Relaxed structures from a DFT study of these cases:
- tetrakis(dimethylamido)hafnium adsorbed on a full inhibitor layer of dichlorodimethylsilane (bound by SiMe2Cl2 + H* → SiC2H6Cl* + HCl; 2.8 per nm²) on amorphous SiO2 with 4.1 OH per nm²
- the reaction O-H* + Hf(NMe2)4 → O-Hf(NMe2)3* + HNMe2 (Hf(NMe2)4 = tetrakis(dimethylamido)hafnium) at a full inhibitor layer of dichlorodimethylsilane (bound by SiMe2Cl2 + H* → SiC2H6Cl* + HCl; 2.8 per nm²) on amorphous SiO2 with 4.1 OH per nm²
- the reaction O-[C2H6ClSi]* + Hf(NMe2)4 → O-Hf(NMe2)3* + [C2H6ClSi]NMe2 (Hf(NMe2)4 = tetrakis(dimethylamido)hafnium) at a full inhibitor layer of dichlorodimethylsilane (bound by SiMe2Cl2 + H* → SiC2H6Cl* + HCl; 2.8 per nm²) on amorphous SiO2 with 4.1 OH per nm²
- tetrakis(dimethylamido)hafnium adsorbed on a full inhibitor layer of dichlorodimethylsilane (bound by SiMe2Cl2 + H* → SiC2H6Cl* + HCl; 2.8 per nm²), less one molecule per cell, on amorphous SiO2 with 4.1 OH per nm²
- the reaction O-H* + Hf(NMe2)4 → O-Hf(NMe2)3* + HNMe2 (Hf(NMe2)4 = tetrakis(dimethylamido)hafnium) at a full inhibitor layer of dichlorodimethylsilane (bound by SiMe2Cl2 + H* → SiC2H6Cl* + HCl; 2.8 per nm²), less one molecule per cell, on amorphous SiO2 with 4.1 OH per nm²
- the reaction O-[C2H6ClSi]* + Hf(NMe2)4 → O-Hf(NMe2)3* + [C2H6ClSi]NMe2 (Hf(NMe2)4 = tetrakis(dimethylamido)hafnium) at a full inhibitor layer of dichlorodimethylsilane (bound by SiMe2Cl2 + H* → SiC2H6Cl* + HCl; 2.8 per nm²), less one molecule per cell, on amorphous SiO2 with 4.1 OH per nm²

They can include metastable forms and reference structures, such as a clean host or a free molecule. Learned potentials proposed many of the starting structures, and made any amorphous part.

A slab (C12Cl3H44HfN3O60Si32), relaxed in r2SCAN+rVV10 with the first 34 atoms held:
155
Lattice="12.0481 0 0 -0.1842 12.0409 0 0 0 30" pbc="T T F"
H 6.495 8.504 6
H 1.397 2.37 6.221
H 5.891 4.253 6.189
H 11.44 11.547 6.235
O 0.269 11.591 6.618
O 0.771 2.226 6.933
O 8.161 3.645 7.092
H 10.633 4.226 7.212
Si 6.606 3.958 7.436
Si 6.571 8.685 7.449
Si 0.771 0.764 7.654
O 7.192 10.182 7.744
H 2.94 4.14 7.884
Si 9.444 3.98 8.027
O 5.941 2.668 8.148
O 7.549 7.546 8.092
O 5.076 8.57 8.086
O 2.237 0.405 8.21
O 6.488 5.182 8.481
O 9.145 0.083 8.704
O 11.695 0.874 8.784
O 9.067 5.368 8.81
O 3.884 10.753 8.875
O 9.703 2.679 8.951
Si 7.654 6.183 8.968
Si 7.948 10.878 9.001
Si 3.326 0.06 9.346
Si 10.2 1.178 9.301
Si 4.285 9.267 9.312
O 8.806 9.659 9.647
O 2.968 8.441 9.835
O 6.863 11.426 10.101
O 5.329 9.28 10.562
O 2.308 11.819 10.685
Si 3.023 4.312 9.331
O 3.046 5.904 9.488
O 4.477 1.161 9.667
Si 5.368 2.515 9.665
O 4.381 3.739 9.994
O 1.798 3.636 10.149
O 7.291 6.479 10.507
Si 2.854 7.034 10.597
O 6.558 2.656 10.776
O 10.338 1.077 10.9
Si 9.207 9.476 11.209
O 1.406 6.794 11.294
O 10.685 10.032 11.44
O 11.739 3.256 11.536
O 4.118 7.065 11.627
Si 1.305 3.334 11.663
O 9.022 7.959 11.723
Si 7.119 11.471 11.726
O 9.08 3.161 11.847
Si 10.494 2.314 11.931
Si 7.661 7.102 11.941
Si 4.971 8.43 11.939
O 7.95 0.865 12.001
Si 7.613 2.43 11.985
Si 1.993 0.324 12.115
O 8.19 10.346 12.099
O 1.995 1.956 12.194
O 0.292 11.892 12.285
O 6.415 7.984 12.518
O 1.674 4.586 12.658
Si 11.438 10.641 12.732
Si 1.139 6.127 12.754
O 5.953 11.292 12.845
O 3.999 9.325 12.864
O 7.946 5.918 12.988
O 0.346 9.409 13.167
O 11.659 6.128 13.327
O 2.707 11.655 13.256
O 10.783 1.809 13.421
O 7.095 2.783 13.476
H 5.097 5.002 13.528
H 9.375 3.829 13.75
O 1.883 7.177 13.761
O 10.41 11.227 13.846
Si 3.338 10.33 13.951
Si 1.116 8.535 14.286
Si 10.324 0.675 14.504
C 4.785 4.7 14.531
Si 8.499 5.708 14.489
Si 5.918 11.371 14.493
H 4.925 3.624 14.628
O 9.256 4.272 14.6
H 3.717 4.917 14.62
O 8.746 0.998 14.705
Si 7.408 1.897 14.838
Si 11.216 6.588 14.844
O 9.619 6.833 14.851
O 2.255 9.519 14.851
O 6.169 0.869 14.97
H 1.544 1.926 15.028
O 4.474 10.83 14.962
H 3.304 1.785 15.203
O 7.046 10.494 15.245
O -0.064 7.98 15.257
O 7.311 5.765 15.566
C 2.382 2.101 15.711
Cl 4.963 7.593 15.671
O 11.165 0.823 15.842
Si 5.691 5.649 15.827
H 2.444 3.19 15.874
O 11.67 5.49 15.932
O 7.363 2.826 16.156
H 8.086 3.46 16.195
H 9.26 8.813 16.547
H 7.817 7.819 16.768
H 2.426 6.033 16.86
Si 7.295 10.228 16.856
N 2.193 1.393 16.961
C 8.323 8.724 17.1
H 2.386 9.307 17.294
Hf 0.393 0.56 17.353
H 1.657 7.522 17.405
H 2.877 10.983 17.428
H 4.243 1.368 17.451
Si 0.109 5.609 17.496
H 11.849 8.853 17.526
H 5.01 9.545 17.537
C 5.437 5.105 17.57
C 1.744 6.455 17.602
N 0.82 10.698 17.647
Cl 8.43 11.792 17.624
H 5.825 4.094 17.704
H 5.268 11.284 17.744
H 4.378 5.108 17.831
C 2.181 10.244 17.823
C 5.732 10.3 17.841
C 3.271 1.65 17.885
H 3.33 2.718 18.15
Cl 0.43 3.682 18.139
C 11.893 9.752 18.149
H 10.486 7.286 18.185
H 8.555 8.628 18.163
H 10.89 10.193 18.156
H 5.956 5.778 18.256
H 9.93 5.64 18.507
C 10.798 6.303 18.537
H 2.19 6.328 18.591
H 10.054 2.013 18.719
H 3.137 1.085 18.811
H 2.415 10.074 18.888
H 5.976 10.154 18.897
N 11.742 0.869 19.245
H 0.074 9.441 19.181
C 10.559 1.62 19.605
H 11.115 6.398 19.578
H 9.836 0.99 20.143
H 1.038 11.782 20.143
H 10.802 2.477 20.252
C 0.357 0.347 20.421
H 11.547 11.756 21.018
H 0.71 1.156 21.079

A slab (C6Cl3H27O60Si32), relaxed in r2SCAN+rVV10 with the first 34 atoms held:
128
Lattice="12.0481 0 0 -0.1842 12.0409 0 0 0 27.5" pbc="T T F"
H 6.495 8.504 6
H 1.397 2.37 6.221
H 5.891 4.253 6.189
H 11.44 11.547 6.235
O 0.269 11.591 6.618
O 0.771 2.226 6.933
O 8.161 3.645 7.092
H 10.633 4.226 7.212
Si 6.606 3.958 7.436
Si 6.571 8.685 7.449
Si 0.771 0.764 7.654
O 7.192 10.182 7.743
H 2.94 4.14 7.884
Si 9.444 3.98 8.027
O 5.941 2.668 8.148
O 7.549 7.546 8.092
O 5.076 8.57 8.086
O 2.237 0.405 8.21
O 6.488 5.182 8.481
O 9.145 0.083 8.704
O 11.695 0.874 8.784
O 9.067 5.368 8.81
O 3.884 10.753 8.875
O 9.703 2.679 8.951
Si 7.654 6.183 8.968
Si 7.948 10.878 9
Si 3.326 0.06 9.347
Si 10.2 1.178 9.301
Si 4.285 9.267 9.312
O 8.806 9.659 9.647
O 2.968 8.441 9.835
O 6.863 11.426 10.101
O 5.329 9.28 10.562
O 2.308 11.819 10.685
Si 3.021 4.309 9.332
O 3.041 5.901 9.486
O 4.476 1.162 9.666
Si 5.365 2.514 9.66
O 4.381 3.739 9.994
O 1.801 3.626 10.155
O 7.299 6.473 10.511
Si 2.857 7.033 10.594
O 6.565 2.653 10.755
O 10.343 1.079 10.901
Si 9.223 9.474 11.202
O 1.407 6.797 11.288
O 10.713 10.008 11.426
O 11.742 3.259 11.552
O 4.125 7.06 11.619
Si 1.31 3.33 11.671
O 9.03 7.961 11.718
Si 7.124 11.463 11.726
O 9.079 3.16 11.844
Si 10.493 2.318 11.93
Si 7.668 7.108 11.943
Si 4.971 8.428 11.939
O 7.944 0.864 12.004
Si 7.608 2.429 11.97
Si 2.008 0.311 12.128
O 8.217 10.358 12.091
O 1.986 1.947 12.209
O 0.313 11.857 12.313
O 6.422 7.994 12.51
O 1.677 4.591 12.657
Si 11.438 10.614 12.736
Si 1.146 6.137 12.751
O 5.966 11.262 12.847
O 3.985 9.316 12.857
O 7.966 5.945 13.006
O 0.296 9.379 13.247
O 11.673 6.145 13.335
O 2.734 11.652 13.266
O 10.775 1.799 13.422
O 7.072 2.806 13.444
H 5.188 4.818 13.504
H 9.271 3.851 13.691
O 1.906 7.181 13.751
O 10.363 11.222 13.796
Si 3.352 10.317 13.965
Si 1.129 8.511 14.331
Si 10.254 0.65 14.452
C 4.805 4.625 14.508
H 3.754 4.924 14.513
Si 8.504 5.718 14.513
Si 5.933 11.37 14.499
O 9.24 4.265 14.565
O 8.706 1.039 14.7
H 4.863 3.554 14.701
Si 7.352 1.93 14.816
O 6.128 0.887 14.916
Si 11.252 6.548 14.88
O 9.654 6.801 14.909
O 2.256 9.527 14.873
H 0.662 2.672 15.023
O 4.508 10.784 14.969
O 7.106 10.556 15.246
O 0.005 7.902 15.333
H 2.129 3.538 15.497
Cl 4.878 7.544 15.524
O 7.3 5.808 15.569
O 11.092 0.645 15.826
Si 5.675 5.644 15.783
C 1.232 3.043 15.877
O 11.681 5.388 15.89
O 7.288 2.879 16.115
H 9.337 8.661 16.171
H 10.084 10.262 16.245
H 8.072 3.42 16.254
H 10.855 1.291 16.505
H 1.543 2.183 16.472
C 9.358 9.603 16.719
Si 7.671 10.326 16.783
Si 0.235 4.241 16.86
C 5.365 5.144 17.531
H 6.568 8.284 17.589
Cl 7.984 0.135 17.728
Cl 10.625 3.25 17.675
H 5.76 4.142 17.706
H 4.295 5.138 17.745
H 9.702 9.402 17.736
H 5.48 9.665 17.728
C 6.516 9.343 17.838
H 1.903 5.706 17.867
H 5.842 5.837 18.227
C 1.136 5.033 18.261
H 1.621 4.292 18.898
H 0.458 5.625 18.878
H 6.81 9.473 18.882

A slab (C14Cl3H51HfN4O60Si32), relaxed in r2SCAN+rVV10 with the first 34 atoms held:
165
Lattice="12.0481 0 0 -0.1842 12.0409 0 0 0 30" pbc="T T F"
H 6.495 8.504 6
H 1.397 2.37 6.221
H 5.891 4.253 6.189
H 11.44 11.547 6.236
O 0.269 11.591 6.618
O 0.771 2.226 6.933
O 8.161 3.645 7.092
H 10.633 4.226 7.212
Si 6.606 3.958 7.436
Si 6.571 8.685 7.449
Si 0.771 0.764 7.654
O 7.192 10.182 7.744
H 2.94 4.14 7.884
Si 9.444 3.98 8.027
O 5.941 2.668 8.148
O 7.549 7.546 8.092
O 5.076 8.57 8.086
O 2.237 0.405 8.21
O 6.488 5.182 8.481
O 9.145 0.083 8.704
O 11.695 0.874 8.784
O 9.067 5.368 8.81
O 3.884 10.753 8.875
O 9.703 2.679 8.951
Si 7.654 6.183 8.968
Si 7.948 10.878 9.001
Si 3.326 0.06 9.346
Si 10.2 1.178 9.301
Si 4.285 9.267 9.312
O 8.806 9.659 9.647
O 2.968 8.441 9.835
O 6.863 11.426 10.101
O 5.329 9.28 10.562
O 2.308 11.819 10.685
Si 2.998 4.312 9.338
O 2.983 5.901 9.526
O 4.475 1.166 9.67
Si 5.357 2.526 9.658
O 4.366 3.747 9.989
O 1.781 3.606 10.151
O 7.307 6.481 10.508
Si 2.829 7.046 10.629
O 6.567 2.689 10.744
O 10.372 1.087 10.899
Si 9.241 9.496 11.198
O 1.4 6.819 11.378
O 10.736 10.028 11.399
O 11.776 3.254 11.647
O 4.12 7.071 11.63
Si 1.348 3.338 11.692
O 9.052 7.984 11.708
Si 7.139 11.486 11.723
O 9.108 3.173 11.834
O 7.965 0.892 11.947
Si 10.508 2.309 11.947
Si 7.63 2.457 11.94
Si 7.704 7.113 11.932
Si 4.991 8.423 11.941
Si 2.03 0.325 12.127
O 8.235 10.382 12.09
O 2.04 1.955 12.209
O 0.33 11.889 12.337
O 6.441 7.973 12.51
O 1.781 4.598 12.647
Si 11.478 10.609 12.711
Si 1.211 6.125 12.854
O 4.04 9.329 12.881
O 5.998 11.318 12.87
O 8.072 5.942 12.961
O 0.38 9.39 13.176
O 2.772 11.672 13.253
O 10.72 1.745 13.436
O 7.087 2.819 13.417
H 5.421 4.919 13.483
O 11.822 6.011 13.599
H 9.383 3.848 13.737
O 1.982 7.219 13.799
O 10.383 11.171 13.78
Si 3.382 10.341 13.962
H 3.903 5.109 14.344
Si 1.168 8.551 14.324
Si 10.179 0.578 14.428
C 4.925 4.744 14.441
Si 8.626 5.766 14.471
Si 5.928 11.429 14.518
O 8.62 0.952 14.622
H 4.899 3.667 14.611
O 9.325 4.294 14.592
Si 7.341 1.944 14.786
H 0.22 3.51 14.83
O 6.082 0.949 14.947
H 0.732 1.817 14.934
O 9.743 6.854 14.884
O 2.279 9.581 14.878
H 1.939 3.095 14.961
O 4.513 10.826 14.985
Si 11.339 6.577 15.106
C 0.933 2.825 15.287
O 0.03 8.033 15.331
O 7.082 10.62 15.298
O 7.394 5.876 15.488
Cl 4.977 7.593 15.643
Si 5.801 5.686 15.777
O 10.901 0.591 15.875
H 1.942 5.187 15.889
O 7.384 2.909 16.074
H 8.141 3.509 16.066
H 9.955 10.016 16.238
O 11.69 5.659 16.346
H 9.051 8.504 16.276
H 3.342 4.234 16.428
H 10.333 0.82 16.622
C 2.545 4.908 16.748
C 9.185 9.462 16.778
Si 7.603 10.379 16.842
Si 0.84 2.832 17.127
H 3.001 5.813 17.149
H 9.251 5.487 17.317
H 0.95 0.431 17.406
H 1.192 9.611 17.416
H 2.57 1.121 17.508
C 5.677 5.099 17.535
H 5.356 4.059 17.584
Cl 8.183 0.205 17.721
C 1.53 1.258 17.821
N 1.693 4.271 17.777
H 6.213 8.587 17.816
H 9.547 9.263 17.788
H 5.335 10.115 17.772
Cl 10.962 3.032 17.907
H 8.316 6.882 17.882
H 3.212 8.317 17.91
H 11.667 8.998 17.933
H 6.671 5.149 17.979
C 6.312 9.663 17.956
H 5.007 5.71 18.138
C 9.043 6.113 18.186
C 0.667 9.071 18.217
Hf 0.129 6.051 18.379
N 1.238 7.751 18.421
H 3.331 3.227 18.673
N 10.257 6.684 18.698
C 2.645 7.87 18.739
H 1.484 1.2 18.908
H 8.545 5.483 18.945
C 2.527 3.916 18.951
H 3.097 6.898 18.958
H 6.593 9.859 18.993
H 0.742 9.681 19.13
H 2.981 4.814 19.37
H 2.805 8.501 19.627
H 1.906 3.469 19.723
H 9.271 8.252 19.714
C 9.997 7.445 19.904
H 10.508 4.374 20.34
N 0.295 5.403 20.349
H 10.912 7.901 20.287
H 9.576 6.817 20.705
H 2.018 6.492 20.879
C 11.384 4.519 20.975
H 11.803 3.52 21.191
C 1.312 5.777 21.304
H 1.893 4.912 21.671
H 11.036 4.928 21.936
H 0.866 6.249 22.193

A slab (C10Cl2H39HfN3O60Si31), relaxed in r2SCAN+rVV10 with the first 34 atoms held:
146
Lattice="12.0481 0 0 -0.1842 12.0409 0 0 0 30" pbc="T T F"
H 6.495 8.504 6
H 1.397 2.37 6.221
H 5.891 4.253 6.189
H 11.44 11.547 6.235
O 0.269 11.591 6.618
O 0.771 2.226 6.933
O 8.161 3.645 7.092
H 10.633 4.226 7.212
Si 6.606 3.958 7.436
Si 6.571 8.685 7.449
Si 0.771 0.764 7.654
O 7.192 10.182 7.744
H 2.94 4.14 7.884
Si 9.444 3.98 8.027
O 5.941 2.668 8.148
O 7.549 7.546 8.092
O 5.076 8.57 8.086
O 2.237 0.405 8.21
O 6.488 5.182 8.481
O 9.145 0.083 8.704
O 11.695 0.874 8.784
O 9.067 5.368 8.81
O 3.884 10.753 8.875
O 9.703 2.679 8.951
Si 7.654 6.183 8.968
Si 7.948 10.878 9.001
Si 3.326 0.06 9.346
Si 10.2 1.178 9.301
Si 4.285 9.267 9.312
O 8.806 9.659 9.647
O 2.968 8.441 9.835
O 6.863 11.426 10.101
O 5.329 9.28 10.562
O 2.308 11.819 10.685
Si 3.021 4.311 9.328
O 3.054 5.903 9.472
O 4.477 1.16 9.666
Si 5.362 2.515 9.659
O 4.376 3.738 9.995
O 1.796 3.633 10.145
O 7.304 6.466 10.516
Si 2.862 7.028 10.585
O 6.561 2.661 10.754
O 10.335 1.082 10.902
Si 9.21 9.477 11.21
O 1.412 6.791 11.27
O 11.735 3.266 11.531
O 10.69 10.023 11.463
O 4.128 7.054 11.612
Si 1.304 3.334 11.659
O 9.022 7.963 11.723
Si 7.117 11.473 11.724
O 9.07 3.167 11.848
Si 10.488 2.329 11.918
Si 4.972 8.421 11.935
O 7.938 0.874 11.997
Si 7.599 2.439 11.971
Si 7.669 7.099 11.95
Si 1.99 0.308 12.121
O 8.196 10.357 12.098
O 1.975 1.943 12.188
O 0.295 11.861 12.312
O 6.417 7.98 12.516
O 1.675 4.589 12.647
Si 1.141 6.136 12.734
Si 11.422 10.627 12.77
O 5.949 11.288 12.839
O 3.993 9.304 12.867
O 7.973 5.942 13.02
O 11.662 6.172 13.282
O 0.281 9.393 13.279
O 2.709 11.633 13.257
O 10.777 1.823 13.413
O 7.042 2.804 13.445
H 9.331 3.817 13.717
H 4.926 5.04 13.678
O 1.904 7.182 13.734
O 10.373 11.252 13.851
Si 3.331 10.303 13.959
Si 1.115 8.494 14.339
Si 10.252 0.703 14.462
Si 8.526 5.693 14.518
Si 5.901 11.386 14.485
O 9.206 4.214 14.589
O 8.679 1.021 14.665
C 4.743 4.707 14.702
Si 7.341 1.928 14.81
H 2.789 2.493 14.789
H 4.949 3.639 14.762
O 6.109 0.892 14.938
H 1.032 2.691 14.895
H 3.682 4.86 14.921
Si 11.287 6.481 14.87
O 9.686 6.752 14.923
O 2.253 9.504 14.881
O 4.479 10.802 14.96
O 0.005 7.865 15.34
O 7.061 10.56 15.252
C 1.914 2.32 15.431
H 1.787 1.234 15.544
O 7.338 5.767 15.597
Cl 5.027 7.636 15.698
O 11.083 0.925 15.827
O 11.776 5.271 15.777
Si 5.728 5.687 15.915
O 7.292 2.835 16.141
H 8.006 3.48 16.189
H 9.313 8.92 16.492
H 10.653 0.627 16.636
N 2.055 2.979 16.718
H 7.897 7.903 16.746
H 2.311 6.469 16.826
H 4.138 2.627 16.888
Si 7.321 10.286 16.856
C 8.397 8.814 17.076
Hf 0.583 4.265 17.256
C 3.202 2.485 17.447
H 3.111 1.406 17.644
H 5.058 9.58 17.567
Cl 8.428 11.894 17.649
C 5.54 5.218 17.689
H 5.276 11.328 17.713
C 5.763 10.36 17.849
H 6.013 4.251 17.868
C 2.115 6.701 17.881
H 1.568 7.655 17.906
H 9.81 4.701 17.954
H 4.487 5.139 17.962
H 8.67 8.706 18.127
H 9.197 3.057 18.222
H 6.008 5.966 18.332
H 3.299 2.997 18.407
N 11.295 3.275 18.399
H 3.092 6.866 18.355
C 9.948 3.791 18.55
N 1.374 5.628 18.522
H 10.776 1.272 18.847
H 6.007 10.256 18.908
H 0.455 1.659 18.962
C 11.498 2.049 19.137
H 9.72 4.045 19.595
C 1.168 5.873 19.931
H 0.652 6.829 20.104
H 11.374 2.204 20.22
H 0.565 5.077 20.368
H 2.122 5.92 20.477
